Relaxed structures: I4/mmm In(001) on P213 PtAl(100)

9 cells of In(001) on 4 of PtAl(100), with [010] along [010]; the film is strained by −1.8% and −1.8% in the plane and +4.2% along its normal. The learned potential PET-MAD placed the film on the substrate, for up to three pairs of terminations. DFT then relaxed up to 6 Å on each side of the interface, with the rest of the substrate held and the rest of the film rigid, and the same atoms of each slab alone.

The interface (Al40In45Pt40), relaxed in r2SCAN+rVV10:
125
Lattice="9.7383 0 0 0 9.7383 0 0 0 35.84" pbc="T T F"
Al 4.382 1.974 6.651
Al 9.252 1.974 6.651
Pt 1.983 2.855 6.7
Pt 6.853 2.855 6.7
Al 4.382 6.844 6.651
Al 9.252 6.844 6.651
Pt 1.983 7.724 6.7
Pt 6.853 7.724 6.7
Al 2.015 0.453 7.386
Al 6.884 0.453 7.386
Al 2.015 5.322 7.386
Al 6.884 5.322 7.386
Pt 4.454 4.41 7.476
Pt 9.323 4.41 7.476
Pt 4.454 9.28 7.476
Pt 9.323 9.28 7.476
Al 2.918 2.905 9.012
Al 7.788 2.905 9.012
Al 2.918 7.774 9.012
Al 7.788 7.774 9.012
Pt 0.466 1.947 9.072
Pt 5.335 1.947 9.072
Pt 0.466 6.816 9.072
Pt 5.335 6.816 9.072
Pt 2.888 0.461 9.924
Pt 7.757 0.461 9.924
Al 0.457 4.391 9.911
Al 5.326 4.391 9.911
Pt 2.888 5.33 9.924
Pt 7.757 5.33 9.924
Al 0.457 9.261 9.911
Al 5.326 9.261 9.911
Al 4.411 1.976 11.438
Al 9.28 1.976 11.438
Pt 1.972 2.897 11.434
Pt 6.841 2.897 11.434
Al 4.411 6.846 11.438
Al 9.28 6.846 11.438
Pt 1.972 7.766 11.434
Pt 6.841 7.766 11.434
Al 1.966 0.463 12.342
Al 6.835 0.463 12.343
Pt 4.393 4.404 12.337
Pt 9.273 4.399 12.332
Al 1.962 5.325 12.339
Al 6.829 5.325 12.336
Pt 4.404 9.273 12.328
Pt 9.272 9.273 12.326
Al 7.755 7.77 13.843
Pt 0.442 1.974 13.873
Pt 5.306 1.982 13.863
Al 2.869 2.899 13.883
Al 7.755 2.896 13.857
Pt 0.442 6.831 13.856
Pt 5.311 6.833 13.864
Al 2.889 7.761 13.854
Pt 7.762 5.332 14.75
Pt 2.896 0.459 14.763
Pt 7.784 0.467 14.762
Al 0.44 4.397 14.793
Al 5.303 4.411 14.782
Pt 2.879 5.324 14.769
Al 0.456 9.273 14.759
Al 5.323 9.283 14.753
Pt 6.826 7.806 16.245
Al 4.416 1.988 16.312
Pt 1.944 2.903 16.346
Pt 6.832 2.919 16.282
Al 4.384 6.867 16.331
Al 9.248 6.879 16.307
Pt 1.957 7.782 16.269
Al 9.264 2.007 16.38
Al 6.777 0.518 17.144
Al 1.869 5.37 17.143
Al 6.746 5.423 17.102
Al 1.899 0.477 17.15
Pt 9.186 4.482 17.234
Pt 4.378 9.313 17.199
Pt 9.238 9.318 17.198
Pt 4.372 4.464 17.274
In 3.005 2.724 19.015
In 6.27 3.134 18.989
In 1.005 7.711 18.962
In 6.106 7.914 18.991
In 0.111 3.115 19.484
In 8.349 5.979 19.528
In 3.707 5.961 19.568
In 8.44 0.322 19.698
In 3.432 9.471 19.784
In 7.021 2.029 21.689
In 0.911 1.15 21.836
In 4.034 1.771 21.896
In 2.038 4.39 21.86
In 1.938 7.713 21.977
In 8.439 8.074 22.045
In 5.34 4.895 22.05
In 5.197 8.186 22.099
In 8.632 4.686 22.221
In 0.35 3.201 24.572
In 3.596 3.201 24.572
In 6.842 3.201 24.572
In 0.35 6.447 24.572
In 3.596 6.447 24.572
In 6.842 6.447 24.572
In 0.35 9.693 24.572
In 3.596 9.693 24.572
In 6.842 9.693 24.572
In 1.973 1.569 26.985
In 5.219 1.569 26.985
In 8.465 1.569 26.985
In 1.973 4.815 26.985
In 5.219 4.815 26.985
In 8.465 4.815 26.985
In 1.973 8.061 26.985
In 5.219 8.061 26.985
In 8.465 8.061 26.985
In 0.35 3.196 29.408
In 3.596 3.196 29.408
In 6.842 3.196 29.408
In 0.35 6.442 29.408
In 3.596 6.442 29.408
In 6.842 6.442 29.408
In 0.35 9.688 29.408
In 3.596 9.688 29.408
In 6.842 9.688 29.408

The strained slab of I4/mmm In(001) alone (In45), relaxed in r2SCAN+rVV10:
45
Lattice="9.7383 0 0 0 9.7383 0 0 0 23.04" pbc="T T F"
In 0.221 3.017 6.459
In 3.466 3.015 6.461
In 6.712 3.013 6.457
In 0.218 6.264 6.455
In 3.463 6.26 6.458
In 6.71 6.259 6.46
In 0.226 9.509 6.461
In 3.472 9.507 6.455
In 6.719 9.505 6.458
In 1.851 1.403 9.021
In 5.097 1.397 9.018
In 8.342 1.405 9.021
In 5.094 4.644 9.021
In 1.846 4.65 9.02
In 8.34 4.65 9.017
In 1.853 7.895 9.018
In 5.098 7.891 9.018
In 8.345 7.895 9.02
In 0.246 3.048 11.521
In 3.492 3.048 11.521
In 6.738 3.048 11.521
In 0.246 6.294 11.521
In 3.492 6.294 11.521
In 6.738 6.294 11.521
In 0.246 9.54 11.521
In 3.492 9.54 11.521
In 6.738 9.54 11.521
In 1.868 1.416 13.934
In 5.114 1.416 13.934
In 8.361 1.416 13.934
In 1.868 4.662 13.934
In 5.114 4.662 13.934
In 8.361 4.662 13.934
In 1.868 7.908 13.934
In 5.114 7.908 13.934
In 8.361 7.908 13.934
In 0.245 3.043 16.357
In 3.491 3.043 16.357
In 6.737 3.043 16.357
In 0.245 6.289 16.357
In 3.491 6.289 16.357
In 6.737 6.289 16.357
In 0.245 9.535 16.357
In 3.491 9.535 16.357
In 6.737 9.535 16.357
